Sc2SeP (P63/mmc)

This crystal was built from Sc2SeS (P63/mmc; itself a constructed crystal) by replacing S by P.

How was it computed?
We optimised the atoms and lattice with plane-wave r2SCAN in our DFT code, keeping the symmetry. For comparison we relaxed it with the hybrid HSE06 (our DFT code) and PBEsol (our DFT code).

Computing times, on virtual CPUs of a shared AMD EPYC server
Method | k-points | One run
r2SCAN (our DFT code) | 11×11×3 | 34 s on 1 CPU
PBEsol (our DFT code) | 11×11×3 | 15 s on 1 CPU
r2SCAN+rVV10 (VASP) | 11×11×3 | not given
r2SCAN-L (VASP) | 11×11×3 | not given
HSE06 (our DFT code) | 9×9×3 | 43 s on 6 CPUs
One run is the wall time to compute the 8-atom cell from scratch, at fixed geometry with those k-points, plus any analysis of its bands, orbitals and charges, which differs between methods.

The formation energy's elemental references include orthorhombic P. The resistivity is only the part that phonons cause in a perfect, ordered crystal, by the Boltzmann equation with harmonic phonons and no thermal expansion. In tests, half of 74 compounds measured 1.1 to 2 times r2SCAN's value, or 1.2 to 2.1 times PBEsol's, in part from their defects. A quarter measured more, carbides often several times as much, and a few about a third less than was computed. The mean over directions is the inverse of the mean conductivity, and is near a polycrystal's value. HSE06 tends to make a metal's bands too wide and its moments too large, so a GGA is often nearer to measurement.

Where are the atoms?
data_Sc2SeP
_symmetry_space_group_name_H-M 'P63/mmc'
_symmetry_Int_Tables_number 194
_cell_length_a 3.773
_cell_length_b 3.773
_cell_length_c 12.756
_cell_angle_alpha 90
_cell_angle_beta 90
_cell_angle_gamma 120
loop_
_atom_site_label
_atom_site_fract_x
_atom_site_fract_y
_atom_site_fract_z
P1 0 0 0
Sc1 0.6667 0.3333 0.1118
Se1 0.3333 0.6667 0.25

What is known of its stability?
At 0 K, r2SCAN finds no imaginary vibration in a supercell of 256 atoms.

What does the calculation predict?
Method | Formation energy (eV/atom) | Volume per atom (Å³) | Resistivity from phonons at 300 K (mean over directions), in μΩ cm | Bulk modulus (GPa)
r2SCAN | −1.880 | 19.66 | 21.1 | n/a
HSE06 | −1.853 | 19.46 | n/a | n/a
PBEsol | −1.724 | 18.96 | 20.4 | 98

It has no band gap in r2SCAN, and the states at the Fermi level are mainly Sc d. It has none in HSE06 either.